Relaxed structures: Ru(0001) on ZnO(11−20) (wurtzite structure)

The metal film is strained to fit the substrate, and the learned potential PET-MAD placed it. DFT then relaxed the substrate's upper half and the film's two nearest planes, with the rest of the film rigid.

The substrate's slab alone (36 O and 36 Zn atoms), relaxed in r2SCAN+rVV10:
72
Lattice="0 5.1955 0 -16.7585 0 0 0 0 27.6811" pbc="T T F"
O -12.997 0.658 5.5
O -7.411 0.658 5.5
O -1.825 0.658 5.5
O -14.935 3.254 5.5
O -9.349 3.254 5.5
O -3.763 3.254 5.5
Zn -13.246 2.485 5.732
Zn -7.66 2.485 5.732
Zn -2.074 2.485 5.732
Zn -14.683 5.082 5.737
Zn -9.097 5.082 5.737
Zn -3.511 5.082 5.737
Zn -12.079 0.022 7.08
Zn -6.493 0.022 7.08
Zn -0.907 0.022 7.08
O -15.811 0.648 7.119
O -10.225 0.648 7.119
O -4.639 0.648 7.119
Zn -15.853 2.621 7.082
Zn -10.267 2.621 7.082
Zn -4.68 2.621 7.082
O -12.121 3.245 7.118
O -6.534 3.245 7.118
O -0.948 3.245 7.118
O -13.034 0.624 8.748
O -7.448 0.624 8.748
O -1.862 0.624 8.748
Zn -13.034 2.596 8.748
Zn -7.448 2.596 8.748
Zn -1.862 2.596 8.748
O -14.896 3.222 8.748
O -9.31 3.222 8.748
O -3.724 3.222 8.748
Zn -14.896 5.194 8.748
Zn -9.31 5.194 8.748
Zn -3.724 5.194 8.748
Zn -15.839 2.588 10.335
Zn -10.253 2.588 10.335
Zn -4.667 2.588 10.335
Zn -12.091 5.186 10.335
Zn -6.505 5.186 10.335
Zn -0.919 5.186 10.335
O -15.811 0.615 10.367
O -10.225 0.615 10.367
O -4.639 0.615 10.367
O -12.118 3.213 10.367
O -6.532 3.213 10.367
O -0.946 3.213 10.367
O -13.009 0.624 11.971
O -7.423 0.624 11.971
O -1.837 0.624 11.971
Zn -13.069 2.593 12.016
Zn -7.483 2.593 12.016
Zn -1.897 2.593 12.016
O -14.919 3.222 11.971
O -9.333 3.222 11.971
O -3.747 3.222 11.971
Zn -14.86 5.19 12.016
Zn -9.274 5.19 12.016
Zn -3.688 5.19 12.016
Zn -16.038 2.454 13.357
Zn -10.452 2.454 13.357
Zn -4.866 2.454 13.357
Zn -11.889 5.052 13.357
Zn -6.303 5.052 13.357
Zn -0.717 5.052 13.357
O -15.785 0.628 13.593
O -10.199 0.628 13.593
O -4.613 0.628 13.593
O -12.142 3.226 13.592
O -6.556 3.226 13.592
O -0.97 3.226 13.592

The strained film alone (56 Ru atoms), relaxed in r2SCAN+rVV10:
56
Lattice="0 5.1955 0 -16.7585 0 0 0 0 27.6811" pbc="T T F"
Ru -15.297 0.37 15.895
Ru -3.326 0.741 15.895
Ru -8.114 1.112 15.895
Ru -12.903 1.484 15.895
Ru -0.932 1.855 15.895
Ru -5.72 2.226 15.895
Ru -10.509 2.597 15.895
Ru -15.297 2.968 15.895
Ru -3.326 3.339 15.895
Ru -8.114 3.71 15.895
Ru -12.903 4.081 15.895
Ru -0.932 4.452 15.895
Ru -5.72 4.824 15.895
Ru -10.509 5.195 15.895
Ru -12.07 0.153 17.952
Ru -0.1 0.524 17.952
Ru -4.888 0.895 17.952
Ru -9.676 1.266 17.952
Ru -14.464 1.637 17.952
Ru -2.494 2.008 17.952
Ru -7.282 2.38 17.952
Ru -12.07 2.751 17.952
Ru -0.1 3.122 17.952
Ru -4.888 3.493 17.952
Ru -9.676 3.864 17.952
Ru -14.464 4.235 17.952
Ru -2.494 4.606 17.952
Ru -7.282 4.977 17.952
Ru -15.296 0.361 20.088
Ru -3.326 0.732 20.088
Ru -8.114 1.103 20.088
Ru -12.902 1.474 20.088
Ru -0.932 1.845 20.088
Ru -5.72 2.216 20.088
Ru -10.508 2.587 20.088
Ru -15.296 2.958 20.088
Ru -3.326 3.329 20.088
Ru -8.114 3.7 20.088
Ru -12.902 4.072 20.088
Ru -0.932 4.443 20.088
Ru -5.72 4.814 20.088
Ru -10.508 5.185 20.088
Ru -12.104 0.113 22.216
Ru -0.134 0.484 22.216
Ru -4.922 0.855 22.216
Ru -9.71 1.227 22.216
Ru -14.498 1.598 22.216
Ru -2.528 1.969 22.216
Ru -7.316 2.34 22.216
Ru -12.104 2.711 22.216
Ru -0.134 3.082 22.216
Ru -4.922 3.453 22.216
Ru -9.71 3.824 22.216
Ru -14.498 4.195 22.216
Ru -2.528 4.566 22.216
Ru -7.316 4.938 22.216
